Relaxed crystal structures

Cs2Cd6Te7 (P42nm), relaxed in r2SCAN+rVV10:
{"group": "P4_2nm", "cell": {"a": 15.842, "c": 4.522}, "sites": [["Cs", "4c", 0.3558, 0.3558, 0], ["Cd", "8d", 0.3572, 0.0984, 0.0446], ["Cd", "4c", 0.1093, 0.1093, 0.6167], ["Te", "8d", 0.3227, 0.9272, 0.0411], ["Te", "4c", 0.1829, 0.1829, 0.1235], ["Te", "2a", 0, 0, 0.9]]}

Li2CdTe2 (R3m), relaxed in r2SCAN+rVV10:
{"group": "R3m", "cell": {"a": 4.593, "c": 22.722}, "sites": [["Li", "3a", 0, 0, 0.878], ["Li", "3a", 0, 0, 0.127], ["Cd", "3a", 0, 0, 0.3754], ["Te", "3a", 0, 0, -0.0005], ["Te", "3a", 0, 0, 0.5018]]}

Cd2Al2Te5 (C2), relaxed in r2SCAN+rVV10:
{"group": "C2", "cell": {"a": 13.523, "b": 6.221, "c": 9.926, "beta": 135.09}, "sites": [["Cd", "4c", 0.2085, 0, 0.8116], ["Al", "4c", 0.6049, -0.0341, 0.4006], ["Te", "4c", 0.0781, 0.2238, 0.8937], ["Te", "4c", 0.3187, 0.2536, 0.7071], ["Te", "2b", 0, 0.7042, 0.5]]}

K2HgCd2Te4 (Ibam), relaxed in r2SCAN:
{"group": "Ibam", "cell": {"a": 6.762, "b": 12.535, "c": 15.336}, "sites": [["K", "8j", 0.2389, 0.1232, 0], ["Hg", "4b", 0.5, 0, 0.25], ["Cd", "8g", 0, 0.2243, 0.25], ["Te", "16k", 0.2309, 0.3698, 0.1346]]}

Rb2HgCd2Te4 (Ibam), relaxed in r2SCAN+rVV10:
{"group": "Ibam", "cell": {"a": 6.651, "b": 12.812, "c": 15.258}, "sites": [["Rb", "8j", 0.2361, 0.1222, 0], ["Hg", "4b", 0.5, 0, 0.25], ["Cd", "8g", 0, 0.2273, 0.25], ["Te", "16k", 0.2309, 0.3703, 0.1355]]}

K2Cd3Te4 (C2/c), relaxed in r2SCAN+rVV10:
{"group": "I2/a", "cell": {"a": 15.355, "b": 11.705, "c": 7.161, "beta": 100.51}, "sites": [["K", "8f", -0.0013, 0.1209, 0.2344], ["Cd", "4e", 0.25, 0.5002, 0], ["Cd", "4e", 0.25, 0.2195, 0], ["Cd", "4e", 0.25, 0.7886, 0], ["Te", "8f", 0.1349, 0.3707, 0.1876], ["Te", "8f", 0.8655, 0.3675, 0.2717]]}

K2HgCd2Te4 (C2/c), relaxed in r2SCAN+rVV10:
{"group": "I2/a", "cell": {"a": 15.257, "b": 11.589, "c": 7.228, "beta": 100.44}, "sites": [["K", "8f", 0.0047, 0.1211, 0.2324], ["Cd", "4e", 0.25, 0.5172, 0], ["Cd", "4e", 0.25, 0.2233, 0], ["Hg", "4e", 0.25, 0.8494, 0], ["Te", "8f", 0.1377, 0.3759, 0.1886], ["Te", "8f", 0.8712, 0.3646, 0.2777]]}

Na2HgCd2Te4 (C2/c), relaxed in r2SCAN:
{"group": "I2/a", "cell": {"a": 14.788, "b": 10.801, "c": 7.397, "beta": 104.33}, "sites": [["Na", "8f", 0.0012, 0.1199, 0.2365], ["Cd", "4e", 0.25, 0.5207, 0], ["Cd", "4e", 0.25, 0.2155, 0], ["Hg", "4e", 0.25, 0.8583, 0], ["Te", "8f", 0.1287, 0.3749, 0.1701], ["Te", "8f", 0.8801, 0.3673, 0.3036]]}

Rb2HgCd2Te4 (I222), relaxed in r2SCAN+rVV10:
{"group": "I222", "cell": {"a": 6.676, "b": 12.716, "c": 15.318}, "sites": [["Rb", "8k", 0.2276, 0.1242, 0.7482], ["Cd", "2b", 0.5, 0, 0], ["Cd", "2d", 0, 0.5, 0], ["Hg", "4g", 0, 0.2124, 0], ["Cd", "4h", 0.5, 0.2778, 0], ["Te", "8k", 0.2278, 0.3707, 0.8859], ["Te", "8k", 0.7248, 0.1285, 0.8848]]}

Rb2HgCd2Te4 (Ima2), relaxed in r2SCAN+rVV10:
{"group": "Ima2", "cell": {"a": 15.345, "b": 6.699, "c": 12.658}, "sites": [["Rb", "4b", 0.25, 0.7807, 0.122], ["Rb", "4b", 0.25, 0.2338, 0.8743], ["Cd", "4a", 0, 0, 0.4924], ["Hg", "4a", 0, 0, 0.2049], ["Cd", "4a", 0, 0, 0.7766], ["Te", "8c", 0.8852, 0.2302, 0.3691], ["Te", "8c", 0.8853, 0.7786, 0.6272]]}

Cs2HgCd2Te4 (Ibam), relaxed in r2SCAN+rVV10:
{"group": "Ibam", "cell": {"a": 6.735, "b": 13.179, "c": 15.391}, "sites": [["Cs", "8j", 0.2332, 0.12, 0], ["Hg", "4b", 0.5, 0, 0.25], ["Cd", "8g", 0, 0.2278, 0.25], ["Te", "16k", 0.227, 0.3688, 0.1398]]}

K2Cd3Te4 (P-3m1), relaxed in r2SCAN+rVV10:
{"group": "P-3m1", "cell": {"a": 9.343, "c": 8.282}, "sites": [["K", "1a", 0, 0, 0], ["K", "3e", 0.5, 0, 0], ["Cd", "6i", 0.1674, 0.8326, 0.6282], ["Te", "6i", 0.1725, 0.8275, 0.2781], ["Te", "2d", "1/3", "2/3", 0.745]]}

K2Cd3Te4 (Pm), relaxed in r2SCAN+rVV10:
{"group": "Pm", "cell": {"a": 7.873, "b": 11.316, "c": 7.289, "beta": 105.81}, "sites": [["K", "2c", 0, 0.2538, 0], ["K", "1a", 0.0838, 0, 0.5554], ["K", "1b", 0.95, 0.5, 0.4334], ["Cd", "1a", 0.5833, 0, 0.4346], ["Cd", "1b", 0.409, 0.5, 0.8872], ["Cd", "2c", 0.4915, 0.1539, 0.9837], ["Cd", "2c", 0.5255, 0.3466, 0.4969], ["Te", "1a", 0.2631, 0, 0.1455], ["Te", "1b", 0.7408, 0.5, 0.8016], ["Te", "1a", 0.7098, 0, 0.8277], ["Te", "1b", 0.2996, 0.5, 0.2179], ["Te", "2c", 0.2692, 0.2825, 0.6866], ["Te", "2c", 0.7428, 0.2162, 0.3273]]}
